Relaxed surfaces of Hf5B8Sn2 (P-6m2)

Miller indices refer to the conventional cell with roughly a = 3.2 Å, c = 21.6 Å. A slab's termination, or an adsorbate's site, needn't be the most stable one. Unless it was free, the lattice is the bulk crystal's, which may come from another functional.

A (0001) slab (8 B, 5 Hf and 2 Sn atoms), relaxed in r2SCAN:
15
Lattice="3.1654 0 0 -1.5827 2.7413 0 0 0 33.6112" pbc="T T F"
Sn 0 1.828 7.33
Hf 0 0 9.939
B 1.583 0.914 11.599
B 0 1.828 11.609
Hf 0 0 13.338
B 1.583 0.914 15.073
B 0 1.828 15.075
Hf 0 0 16.806
B 1.583 0.914 18.538
B 0 1.828 18.536
Hf 0 0 20.273
B 1.583 0.914 22.012
B 0 1.828 22.002
Hf 0 0 23.673
Sn 0 1.828 26.282

A (11-20) slab (56 B, 35 Hf and 14 Sn atoms), relaxed in r2SCAN:
105
Lattice="5.4826 0 0 0 21.5559 0 0 0 24.4961" pbc="T T F"
Sn 4.446 9.261 7.332
Sn 4.446 12.295 7.332
Hf 2.775 6.606 7.398
Hf 2.775 14.95 7.398
Hf 2.751 0 7.481
Hf 2.756 3.416 7.496
Hf 2.756 18.14 7.496
B 0.88 1.72 7.601
B 4.629 1.717 7.602
B 4.602 5.14 7.563
B 0.908 5.17 7.553
B 0.908 16.386 7.553
B 4.602 16.416 7.563
B 0.88 19.835 7.601
B 4.629 19.839 7.602
Sn 1.81 9.256 8.703
Sn 1.81 12.3 8.703
Hf 0.017 6.84 9.001
Hf 0.017 14.716 9.001
Hf 0.012 0 9.088
B 1.847 1.712 9.091
B 3.657 1.713 9.091
Hf 0.01 3.454 9.073
B 1.842 5.146 9.088
B 3.66 5.16 9.097
B 1.842 16.41 9.088
B 3.66 16.396 9.097
Hf 0.01 18.102 9.073
B 1.847 19.844 9.091
B 3.657 19.843 9.091
Sn 4.504 9.323 10.476
Sn 4.504 12.233 10.476
Hf 2.739 6.876 10.644
Hf 2.739 14.68 10.644
Hf 2.75 0 10.682
B 0.928 1.73 10.68
B 4.572 1.729 10.679
Hf 2.749 3.466 10.686
B 0.919 5.228 10.668
B 4.567 5.214 10.668
B 0.919 16.328 10.668
B 4.567 16.341 10.668
Hf 2.749 18.09 10.686
B 0.928 19.826 10.68
B 4.572 19.827 10.679
Hf 0.009 0 12.248
B 1.831 1.728 12.248
B 3.669 1.73 12.248
Hf 0.005 3.485 12.248
B 1.822 5.217 12.248
B 3.657 5.23 12.248
Hf 5.464 6.934 12.248
Sn 1.813 9.324 12.248
Sn 1.813 12.232 12.248
Hf 5.464 14.622 12.248
B 1.822 16.339 12.248
B 3.657 16.326 12.248
Hf 0.005 18.071 12.248
B 1.831 19.828 12.248
B 3.669 19.826 12.248
Hf 2.75 0 13.814
B 0.928 1.73 13.816
B 4.572 1.729 13.817
Hf 2.749 3.466 13.81
B 0.919 5.228 13.828
B 4.567 5.214 13.828
B 0.919 16.328 13.828
B 4.567 16.341 13.828
Hf 2.749 18.09 13.81
B 0.928 19.826 13.816
B 4.572 19.827 13.817
Hf 2.739 6.876 13.853
Hf 2.739 14.68 13.853
Sn 4.504 9.323 14.02
Sn 4.504 12.233 14.02
Hf 0.012 0 15.408
B 1.847 1.712 15.405
B 3.657 1.713 15.405
Hf 0.01 3.454 15.423
B 1.842 5.146 15.408
B 3.66 5.16 15.4
B 1.842 16.41 15.408
B 3.66 16.396 15.4
Hf 0.01 18.102 15.423
B 1.847 19.844 15.405
B 3.657 19.843 15.405
Hf 0.017 6.84 15.496
Hf 0.017 14.716 15.496
Sn 1.81 9.256 15.793
Sn 1.81 12.3 15.793
B 0.88 1.72 16.895
B 4.629 1.717 16.894
B 4.602 5.14 16.933
B 0.908 5.17 16.943
B 0.908 16.386 16.943
B 4.602 16.416 16.933
B 0.88 19.835 16.895
B 4.629 19.839 16.894
Hf 2.751 0 17.015
Hf 2.756 3.416 17
Hf 2.756 18.14 17
Hf 2.775 6.606 17.098
Hf 2.775 14.95 17.098
Sn 4.446 9.261 17.164
Sn 4.446 12.295 17.164

A (11-24) slab (56 B, 35 Hf and 14 Sn atoms), relaxed in r2SCAN with the first 55 atoms held:
105
Lattice="5.4826 0 0 0 22.4664 0 0 0 29.3557" pbc="T T F"
Hf 0 4.821 12.062
Sn 4.569 10.416 12.056
B 0.914 21.901 12.13
B 4.569 21.9 12.129
Hf 0 16.465 12.183
Hf 2.741 1.096 12.618
Sn 1.828 7.145 12.744
Hf 2.741 12.739 12.738
B 1.828 18.127 12.671
B 3.655 18.125 12.67
B 0.914 2.771 13.109
B 4.569 2.76 13.106
B 0.914 14.344 13.209
B 4.569 14.354 13.212
Hf 0 19.79 13.159
Hf 2.741 4.375 13.581
Sn 1.828 9.97 13.574
B 1.828 21.454 13.648
B 3.655 21.455 13.648
Hf 2.741 16.019 13.701
Hf 0 0.65 14.136
B 0.914 17.679 14.189
B 4.569 17.681 14.189
Sn 4.569 6.699 14.263
Hf 0 12.293 14.256
B 1.828 2.314 14.625
B 3.655 2.325 14.628
B 1.828 13.908 14.731
B 3.655 13.898 14.728
Hf 2.741 19.344 14.678
Hf 0 3.929 15.099
Sn 4.569 9.524 15.093
Hf 0 15.573 15.22
B 0.914 21.009 15.167
B 4.569 21.008 15.166
Hf 2.741 0.204 15.655
B 1.828 17.235 15.708
B 3.655 17.234 15.707
Sn 1.828 6.253 15.781
Hf 2.741 11.847 15.775
B 0.914 1.879 16.147
B 4.569 1.868 16.143
B 0.914 13.452 16.246
B 4.569 13.463 16.249
Hf 0 18.899 16.196
Hf 2.741 3.483 16.618
Sn 1.828 9.078 16.611
Hf 2.741 15.127 16.738
B 1.828 20.562 16.685
B 3.655 20.564 16.685
B 0.914 16.788 17.226
B 4.569 16.789 17.226
Hf 0 22.224 17.173
Sn 4.569 5.807 17.3
Hf 0 11.401 17.294
Sn 1.808 11.852 7.278
Hf 0.044 14.505 8.122
Sn 4.68 11.665 8.64
B 1.867 15.791 8.733
B 3.636 15.777 8.712
Hf 0.008 17.472 9.154
Hf 2.732 13.753 9.645
B 1.872 19.04 9.725
B 3.613 19.036 9.724
Hf 0.005 20.72 10.103
B 0.911 15.326 10.187
B 4.578 15.343 10.182
Sn 1.769 10.816 10.273
Hf 2.745 16.964 10.66
B 1.877 22.341 10.704
B 3.61 22.341 10.705
Hf 0.004 1.58 11.096
Hf 5.479 13.262 11.203
B 0.907 18.618 11.163
B 4.579 18.62 11.161
Hf 2.743 20.259 11.634
B 1.847 3.236 11.677
B 3.63 3.264 11.674
B 1.824 14.822 11.695
B 3.654 14.806 11.683
B 1.824 1.401 17.661
B 3.654 1.416 17.672
B 1.847 12.987 17.678
B 3.63 12.959 17.681
Hf 2.743 18.43 17.721
Hf 5.479 2.961 18.153
B 0.907 20.071 18.193
B 4.579 20.069 18.195
Hf 0.004 14.642 18.26
B 1.877 16.348 18.651
B 3.61 16.348 18.651
Hf 2.745 21.725 18.696
Sn 1.769 5.407 19.083
B 0.911 0.896 19.168
B 4.578 0.879 19.174
Hf 0.005 17.969 19.252
B 1.872 19.649 19.631
B 3.613 19.653 19.632
Hf 2.732 2.47 19.711
Hf 0.008 21.217 20.202
B 1.867 0.432 20.623
B 3.636 0.446 20.644
Sn 4.68 4.557 20.716
Hf 0.044 1.718 21.234
Sn 1.808 4.371 22.077

A (11-24) slab (56 B, 35 Hf and 14 Sn atoms), relaxed in r2SCAN:
105
Lattice="5.4826 0 0 0 22.4664 0 0 0 25.1949" pbc="T T F"
Sn 4.624 9.359 7.457
Hf 5.459 15.291 7.525
Hf 5.476 3.388 7.713
Sn 4.58 12.409 7.846
B 0.778 20.477 7.784
B 4.693 20.477 7.783
B 1.832 4.913 8.119
B 3.643 4.93 8.123
B 1.85 16.602 8.063
B 3.632 16.602 8.068
Hf 2.735 22.138 8.142
Hf 0.004 6.462 8.346
Hf 5.481 18.296 8.486
B 0.881 1.343 8.696
B 4.587 1.342 8.694
Sn 1.915 8.903 8.777
Hf 2.745 14.577 9.019
B 1.848 19.976 9.01
B 3.623 19.979 9.012
Hf 2.734 2.906 9.131
Sn 1.879 11.791 9.497
B 0.912 16.163 9.548
B 0.895 4.568 9.635
B 4.568 4.555 9.63
B 4.561 16.168 9.553
Hf 5.475 21.706 9.623
Hf 2.721 6.169 9.96
Hf 2.734 17.825 9.993
B 1.819 0.821 10.141
B 3.647 0.824 10.142
Sn 4.605 8.517 10.483
Hf 0.008 14.063 10.503
B 4.568 19.502 10.549
B 0.901 19.503 10.551
Hf 5.474 2.486 10.684
B 3.65 15.649 11.028
B 1.817 15.667 11.033
B 1.818 4.145 11.147
Hf 2.735 21.164 11.093
B 3.644 4.16 11.151
Sn 4.632 11.322 11.264
Hf 5.476 17.349 11.533
Hf 5.473 5.77 11.584
B 0.914 0.354 11.663
B 4.554 0.351 11.662
B 1.822 19.018 12.037
B 3.646 19.015 12.036
Hf 2.729 13.571 12.059
Hf 2.733 2.023 12.172
Sn 1.852 8.072 12.186
B 0.903 15.181 12.525
B 4.557 15.194 12.53
Hf 5.475 20.682 12.597
B 0.903 3.718 12.669
B 4.557 3.704 12.665
Sn 1.852 10.826 13.009
Hf 2.733 16.875 13.023
Hf 2.729 5.328 13.136
B 1.822 22.347 13.158
B 3.646 22.35 13.159
B 0.914 18.545 13.532
B 4.554 18.547 13.533
Hf 5.473 13.129 13.611
Hf 5.476 1.55 13.662
Sn 4.632 7.577 13.931
B 3.644 14.738 14.043
B 1.818 14.754 14.048
Hf 2.735 20.201 14.102
B 1.817 3.231 14.162
B 3.65 3.25 14.167
Hf 5.474 16.413 14.51
B 0.901 21.862 14.644
B 4.568 21.863 14.646
Hf 0.008 4.836 14.692
Sn 4.605 10.382 14.712
B 1.819 18.077 15.054
B 3.647 18.075 15.053
Hf 2.734 1.074 15.202
Hf 2.721 12.73 15.235
B 0.912 2.736 15.647
B 4.561 2.73 15.642
B 0.895 14.33 15.56
B 4.568 14.343 15.565
Hf 5.475 19.659 15.571
Sn 1.879 7.107 15.698
Hf 2.734 15.992 16.064
Hf 2.745 4.322 16.176
B 1.848 21.389 16.185
B 3.623 21.385 16.183
Sn 1.915 9.996 16.417
B 0.881 17.556 16.499
B 4.587 17.557 16.501
Hf 5.481 0.603 16.709
Hf 0.004 12.437 16.849
B 1.85 2.296 17.132
B 3.632 2.297 17.127
B 1.832 13.986 17.076
B 3.643 13.969 17.072
Hf 2.735 19.227 17.052
Sn 4.58 6.489 17.349
B 0.778 20.888 17.411
B 4.693 20.888 17.412
Hf 5.476 15.51 17.482
Hf 5.459 3.607 17.67
Sn 4.624 9.539 17.738

A (11-23) slab (56 B, 35 Hf and 14 Sn atoms), relaxed in r2SCAN:
105
Lattice="5.4826 0 0 2.7413 22.0727 0 0 0 28.2773" pbc="T T F"
Sn 1.851 12.105 7.183
Hf 5.527 14.862 7.847
B 3.635 16.182 8.35
B 7.339 16.204 8.375
Sn 4.659 12.015 8.466
Hf 5.491 17.894 8.717
B 3.611 19.484 9.216
B 7.356 19.489 9.219
Hf 2.724 14.211 9.373
Hf 5.491 21.177 9.511
B 4.572 15.819 9.844
B 6.388 15.807 9.856
B 0.872 0.739 10.037
B 4.621 0.739 10.037
Sn 1.842 11.327 10.202
Hf 2.744 17.458 10.248
Hf 2.751 2.4 10.334
B 4.579 19.137 10.67
B 6.39 19.136 10.674
B 0.9 4.084 10.807
B 4.6 4.053 10.813
Hf 5.481 13.776 10.941
Hf 2.769 5.504 10.963
Hf 2.744 20.79 11.074
Sn 4.462 8.027 11.42
B 3.649 15.35 11.362
B 7.302 15.368 11.373
B 1.84 0.372 11.481
B 3.649 0.376 11.484
Sn 4.608 10.943 11.73
Hf 5.48 17.049 11.806
Hf 5.486 2.065 11.883
B 3.662 18.734 12.209
B 7.304 18.736 12.209
B 1.84 3.707 12.293
B 3.653 3.72 12.305
Hf 2.717 13.308 12.478
Hf 5.5 5.37 12.611
Hf 5.484 20.405 12.621
Sn 1.855 7.734 12.844
B 4.556 14.969 12.897
B 6.393 14.958 12.897
B 0.921 0.011 13.027
B 4.564 0.009 13.025
Hf 2.74 16.652 13.314
Hf 2.741 1.697 13.448
Sn 1.721 10.525 13.723
B 4.564 18.357 13.731
B 6.403 18.355 13.729
B 0.913 3.414 13.849
B 4.561 3.4 13.845
Hf 5.47 12.958 14.045
Hf 2.743 20.03 14.139
Hf 2.728 5.029 14.232
B 1.82 14.588 14.432
B 3.654 14.574 14.428
B 4.564 21.703 14.547
B 6.403 21.705 14.548
Sn 4.462 7.462 14.555
Hf 5.483 16.291 14.829
Hf 5.481 1.335 14.963
B 3.662 17.976 15.251
B 7.306 17.978 15.252
B 1.815 3.018 15.38
B 3.651 3.029 15.381
Sn 4.596 10.253 15.433
Hf 2.759 12.618 15.667
Hf 5.484 19.655 15.656
Hf 5.458 4.679 15.8
B 4.581 14.28 15.984
B 6.395 14.267 15.972
B 3.662 21.326 16.068
B 7.304 21.324 16.068
Hf 2.745 15.922 16.395
Hf 2.738 0.938 16.472
Sn 1.867 7.044 16.547
B 4.582 17.615 16.796
B 6.39 17.612 16.793
B 0.908 2.638 16.916
B 4.561 2.62 16.904
Sn 1.721 9.96 16.858
Hf 2.744 19.27 17.203
Hf 2.74 4.211 17.336
Hf 5.511 12.484 17.314
B 1.858 13.934 17.464
B 3.641 13.903 17.47
B 4.579 20.923 17.607
B 6.39 20.924 17.604
Hf 5.492 15.587 17.944
Hf 5.485 0.529 18.029
Sn 4.583 6.66 18.075
B 3.613 17.248 18.24
B 7.362 17.249 18.24
B 1.831 2.169 18.433
B 3.646 2.18 18.422
Hf 5.491 18.883 18.766
Hf 5.465 3.776 18.904
B 3.611 20.576 19.061
B 7.356 20.571 19.059
Hf 2.75 0.093 19.56
Sn 1.918 5.973 19.811
B 0.894 1.805 19.927
B 4.598 1.783 19.902
Hf 2.785 3.126 20.43
Sn 4.593 5.883 21.094

A (11-22) slab (56 B, 35 Hf and 14 Sn atoms), relaxed in r2SCAN:
105
Lattice="5.4826 0 0 0 21.7871 0 0 0 27.0993" pbc="T T F"
Sn 1.859 12.207 7.193
Hf 0.04 14.981 7.684
B 3.633 16.324 8.09
B 1.858 16.354 8.114
Hf 0.009 18.061 8.321
Sn 4.67 12.197 8.5
B 1.876 19.694 8.692
B 3.613 19.69 8.692
Hf 0.009 21.406 8.848
B 1.881 1.289 9.239
B 3.613 1.293 9.24
Hf 2.734 14.433 9.258
Hf 0.014 2.979 9.403
B 0.908 16.07 9.619
B 4.574 16.082 9.609
B 1.856 4.663 9.743
B 3.645 4.693 9.737
Hf 0.032 6.128 9.795
Hf 2.743 17.752 9.88
Sn 1.737 8.708 10.11
B 0.908 19.464 10.168
B 4.581 19.464 10.165
Sn 1.787 11.651 10.254
Hf 2.746 21.148 10.435
B 0.909 1.049 10.71
B 4.583 1.047 10.707
Hf 5.474 14.123 10.866
Hf 2.745 2.768 10.971
B 3.651 15.736 11.155
B 1.818 15.751 11.163
B 0.914 4.449 11.263
B 4.581 4.434 11.252
Hf 2.756 6.113 11.427
Sn 4.573 8.51 11.471
Hf 5.482 17.473 11.463
B 1.823 19.187 11.73
B 3.662 19.185 11.73
Sn 4.54 11.41 12.017
Hf 0.002 20.89 12.008
B 1.825 0.807 12.276
B 3.663 0.809 12.278
Hf 2.716 13.782 12.432
Hf 0.001 2.523 12.562
B 0.911 15.472 12.715
B 4.556 15.487 12.716
B 1.821 4.252 12.823
B 3.654 4.268 12.826
Hf 2.74 17.198 12.995
Hf 5.473 5.906 13.071
Sn 1.771 8.329 13.256
B 0.921 18.932 13.276
B 4.565 18.934 13.277
Hf 2.744 20.637 13.55
B 0.921 0.556 13.823
B 4.565 0.554 13.823
Sn 1.771 11.159 13.843
Hf 5.473 13.582 14.029
Hf 2.74 2.289 14.104
B 1.821 15.235 14.277
B 3.654 15.22 14.273
B 0.911 4.015 14.384
B 4.556 4.001 14.383
Hf 0.001 16.964 14.537
Hf 2.716 5.706 14.668
B 1.825 18.681 14.823
B 3.663 18.679 14.822
Sn 4.54 8.078 15.082
Hf 0.002 20.385 15.092
B 1.823 0.3 15.369
B 3.662 0.303 15.369
Hf 5.482 2.014 15.636
Sn 4.573 10.978 15.629
Hf 2.756 13.375 15.672
B 0.914 15.039 15.836
B 4.581 15.053 15.848
B 1.818 3.736 15.936
B 3.651 3.752 15.944
Hf 2.745 16.719 16.128
Hf 5.474 5.364 16.233
B 0.909 18.439 16.389
B 4.583 18.441 16.392
Hf 2.746 20.126 16.664
Sn 1.787 7.836 16.846
B 0.908 0.024 16.932
B 4.581 0.024 16.934
Sn 1.737 10.78 16.989
Hf 2.743 1.735 17.219
Hf 0.032 13.36 17.304
B 1.856 14.825 17.356
B 3.645 14.795 17.362
B 0.908 3.418 17.48
B 4.574 3.405 17.49
Hf 0.014 16.508 17.696
Hf 2.734 5.054 17.841
B 1.881 18.198 17.86
B 3.613 18.195 17.859
Hf 0.009 19.869 18.251
B 1.876 21.58 18.407
B 3.613 21.585 18.407
Sn 4.67 7.29 18.599
Hf 0.009 1.426 18.778
B 1.858 3.133 18.985
B 3.633 3.164 19.01
Hf 0.04 4.507 19.415
Sn 1.859 7.28 19.906

A (11-21) slab (56 B, 35 Hf and 14 Sn atoms), relaxed in r2SCAN:
105
Lattice="5.4826 0 0 2.7413 21.614 0 0 0 25.8334" pbc="T T F"
Sn 1.745 12.401 7.284
Hf 5.53 14.996 7.539
B 3.647 16.411 7.823
B 7.346 16.437 7.836
Hf 5.499 18.138 7.906
B 7.37 19.821 8.149
B 3.618 19.817 8.153
Hf 5.496 21.539 8.169
B 0.879 1.629 8.427
B 4.628 1.626 8.427
Hf 2.756 3.324 8.455
Hf 2.776 6.498 8.6
Sn 4.547 12.16 8.556
B 4.603 5.033 8.662
B 0.905 5.066 8.652
Sn 4.417 9.148 8.744
Hf 2.756 14.619 9.127
B 4.585 16.282 9.352
B 6.402 16.268 9.362
Hf 2.754 17.973 9.482
B 4.589 19.705 9.634
B 6.397 19.703 9.635
Hf 2.753 21.411 9.77
B 1.847 1.499 9.909
B 3.656 1.501 9.911
Hf 5.492 3.238 10.034
Sn 1.818 9.023 10.102
B 1.842 4.924 10.181
B 3.659 4.935 10.191
Hf 5.496 6.616 10.228
Sn 1.739 11.965 10.368
Hf 5.482 14.422 10.753
B 3.661 16.067 10.923
B 7.309 16.084 10.925
Hf 5.489 17.823 11.085
B 3.67 19.556 11.217
B 7.313 19.558 11.216
Hf 5.492 21.279 11.359
B 0.928 1.388 11.494
B 4.572 1.387 11.494
Hf 2.749 3.121 11.641
B 0.917 4.879 11.765
B 4.567 4.865 11.764
Hf 2.736 6.52 11.874
Sn 4.486 8.973 11.882
Sn 4.574 11.86 12.145
Hf 2.723 14.226 12.35
B 4.564 15.948 12.496
B 6.398 15.932 12.494
Hf 2.747 17.676 12.636
B 4.573 19.428 12.778
B 6.411 19.426 12.777
Hf 2.751 21.15 12.917
B 1.832 1.259 13.055
B 3.669 1.261 13.056
Hf 5.488 3.011 13.197
B 1.822 4.739 13.338
B 3.657 4.754 13.339
Hf 5.464 6.46 13.484
Sn 1.832 8.827 13.689
Sn 1.745 11.713 13.951
Hf 5.477 14.167 13.959
B 3.658 15.807 14.068
B 7.308 15.821 14.069
Hf 5.49 17.566 14.192
B 3.669 19.298 14.34
B 7.313 19.3 14.34
Hf 5.492 21.022 14.475
B 0.929 1.131 14.617
B 4.572 1.129 14.618
Hf 2.747 2.864 14.748
B 0.92 4.62 14.911
B 4.568 4.603 14.908
Hf 2.74 6.265 15.08
Sn 4.48 8.722 15.465
Hf 2.755 14.07 15.606
B 6.401 15.751 15.643
Sn 4.559 11.664 15.731
B 4.583 15.763 15.652
Hf 2.75 17.449 15.8
B 4.589 19.188 15.924
B 6.397 19.186 15.923
Hf 2.753 20.89 16.064
B 1.848 0.982 16.2
B 3.656 0.983 16.198
Hf 5.495 2.714 16.351
B 1.844 4.405 16.481
B 3.661 4.419 16.472
Hf 5.497 6.067 16.707
Sn 1.676 11.539 17.089
Hf 5.517 14.189 17.233
B 3.646 15.62 17.181
B 7.345 15.654 17.172
Sn 1.805 8.527 17.277
Hf 5.497 17.363 17.378
B 3.62 19.058 17.406
B 7.37 19.061 17.407
B 0.877 0.87 17.68
B 4.629 0.866 17.684
Hf 5.496 20.761 17.665
Hf 2.758 2.549 17.928
B 0.905 4.276 18.01
B 4.604 4.25 17.998
Hf 2.788 5.691 18.294
Sn 4.485 8.285 18.549

A (10-13) slab (40 B, 25 Hf and 10 Sn atoms), relaxed in r2SCAN with the first 39 atoms held:
75
Lattice="3.1654 0 0 1.5827 23.0714 0 0 0 30.3283" pbc="T T F"
B 1.583 22.087 12.241
B 3.165 14.619 12.326
Hf 3.165 4.478 12.369
Hf 3.165 20.14 12.476
B 1.583 2.579 12.622
Sn 3.165 10.143 12.574
Hf 1.583 12.731 12.583
B 1.583 18.194 12.712
B 3.165 2.264 13.48
B 3.165 17.867 13.565
Hf 1.583 0.307 13.712
Hf 1.583 15.924 13.802
B 1.583 21.434 13.948
B 3.165 13.978 14.037
Sn 1.583 6.414 14.086
B 3.165 21.11 14.802
Hf 1.583 3.501 14.93
B 1.583 13.642 14.887
Hf 1.583 19.163 15.037
Sn 1.583 9.166 15.135
Hf 3.165 11.754 15.145
B 3.165 1.602 15.184
B 3.165 17.217 15.273
B 1.583 1.287 16.041
B 1.583 16.89 16.126
Hf 1.583 22.401 16.273
Hf 3.165 14.947 16.363
B 3.165 20.457 16.509
Sn 3.165 5.437 16.647
B 1.583 13.001 16.598
B 3.165 12.665 17.448
B 1.583 20.133 17.363
Hf 3.165 2.524 17.491
Hf 3.165 18.186 17.599
B 1.583 0.625 17.745
Sn 3.165 8.189 17.696
Hf 1.583 10.777 17.706
B 1.583 16.24 17.834
B 3.165 0.31 18.603
B 1.583 4.297 7.811
B 3.165 4.143 8.284
Hf 1.583 2.104 8.618
B 3.165 0.336 8.956
B 3.165 23.001 9.647
Hf 1.583 5.409 9.811
Hf 1.583 21.067 9.936
B 3.165 3.514 10.057
B 3.165 19.269 10.243
B 1.583 3.202 10.909
B 1.583 18.821 10.933
Hf 3.165 1.27 11.197
Sn 3.165 7.492 11.258
Hf 3.165 16.874 11.279
B 3.165 22.385 11.386
B 1.583 15.039 11.588
B 3.165 15.919 18.696
Hf 3.165 21.389 18.802
Hf 1.583 13.96 18.884
B 1.583 19.484 19.143
B 3.165 12.026 19.178
Sn 1.583 4.399 19.379
B 3.165 19.045 19.837
B 1.583 11.676 20.025
Hf 1.583 1.535 20.051
Hf 1.583 17.216 20.137
Hf 3.165 9.763 20.236
Sn 1.583 7.12 20.452
B 3.165 15.264 20.466
B 1.583 14.812 21.145
Hf 3.165 13.007 21.458
B 1.583 11.055 21.785
Sn 3.165 3.275 22.05
B 3.165 10.589 22.462
Hf 1.583 8.901 22.88
Sn 3.165 6.214 23.108

A (10-12) slab (32 B, 20 Hf and 8 Sn atoms), relaxed in r2SCAN with the first 25 atoms held:
60
Lattice="3.1654 0 0 0 22.2422 0 0 0 27.3645" pbc="T T F"
Hf 0 2.008 11.5
Hf 1.583 13.543 11.606
Sn 0 10.971 11.894
B 1.583 0.104 11.959
B 0 18.759 11.989
Hf 0 5.32 12.343
Hf 1.583 16.856 12.448
B 1.583 3.464 12.813
B 0 22.122 12.845
B 0 14.95 12.906
Hf 1.583 20.215 13.303
B 0 3.249 13.702
Sn 1.583 7.442 13.825
B 1.583 14.713 13.789
B 0 18.31 13.761
Hf 1.583 1.332 14.157
Hf 0 12.868 14.262
Sn 1.583 10.296 14.551
B 1.583 18.083 14.646
B 0 21.67 14.616
Hf 1.583 4.645 15
Hf 0 16.18 15.105
B 0 2.788 15.47
B 1.583 21.446 15.501
B 1.583 14.274 15.563
B 1.583 4.643 7.822
Hf 1.583 21.445 8.107
B 0 4.552 8.33
B 0 19.746 8.556
Hf 1.583 2.615 8.893
B 0 0.724 9.315
B 1.583 19.394 9.28
Hf 1.583 5.973 9.687
Hf 0 17.52 9.837
B 0 4.13 10.147
B 1.583 0.502 10.186
B 1.583 15.713 10.323
Hf 0 20.884 10.702
Sn 0 8.201 10.867
B 1.583 3.909 11.028
B 0 15.35 11.028
B 1.583 18.968 11.108
Hf 0 19.488 15.985
B 1.583 2.596 16.35
B 0 14.026 16.459
B 1.583 17.594 16.484
Sn 0 6.757 16.603
Hf 0 0.709 16.757
Hf 1.583 12.148 16.869
B 0 17.274 17.241
B 1.583 21.025 17.343
Sn 0 9.564 17.418
Hf 0 3.986 17.648
Hf 1.583 15.504 17.739
B 0 20.888 17.835
B 0 13.585 18.264
B 1.583 13.194 18.992
Sn 1.583 5.957 19.376
Hf 0 11.587 19.62
Sn 1.583 8.948 20.204

A (10-11) slab (32 B, 20 Hf and 8 Sn atoms), relaxed in r2SCAN with the first 22 atoms held:
60
Lattice="3.1654 0 0 1.5827 21.7296 0 0 0 26.7669" pbc="T T F"
Hf 1.583 21.038 11.376
B 3.165 15.763 11.627
Hf 3.165 2.747 11.813
B 3.165 19.203 12.064
Hf 3.165 6.138 12.245
B 1.583 0.913 12.501
B 1.583 15.637 12.532
B 1.583 4.352 12.939
B 1.583 19.086 12.97
Hf 3.165 13.863 13.227
B 3.165 0.799 13.408
Sn 1.583 8.424 13.457
Hf 3.165 17.253 13.658
B 3.165 4.248 13.847
Sn 1.583 11.346 13.828
Hf 3.165 20.692 14.096
B 1.583 15.418 14.346
Hf 1.583 2.401 14.533
B 1.583 18.857 14.783
Hf 1.583 5.792 14.964
B 3.165 0.567 15.221
B 3.165 15.291 15.251
B 1.583 4.919 7.832
B 3.165 4.886 8.352
Hf 3.165 21.307 8.757
Hf 1.583 3.044 9.145
B 1.583 16.028 9.259
B 1.583 19.671 9.406
Hf 1.583 6.453 9.526
B 3.165 1.218 9.788
B 3.165 15.955 9.759
B 3.165 4.688 10.211
B 3.165 19.451 10.203
Sn 3.165 8.801 10.387
Hf 1.583 14.147 10.557
B 1.583 1.104 10.682
Sn 3.165 11.672 10.807
Hf 1.583 17.652 10.915
B 1.583 4.578 11.113
B 3.165 4.036 15.667
B 3.165 18.72 15.675
Hf 1.583 13.517 15.948
B 1.583 0.442 16.128
Sn 3.165 8.092 16.293
Hf 1.583 16.867 16.327
B 1.583 3.928 16.56
Sn 3.165 10.992 16.701
Hf 1.583 20.289 16.847
B 3.165 15.075 17.066
Hf 3.165 2.103 17.189
B 3.165 18.462 17.538
Hf 3.165 5.476 17.678
B 1.583 0.251 17.999
B 1.583 14.951 17.951
B 1.583 18.241 18.32
B 3.165 0.191 18.503
Hf 3.165 13.211 18.703
Hf 3.165 16.584 18.984
Sn 1.583 7.645 19.155
Sn 1.583 10.721 19.571
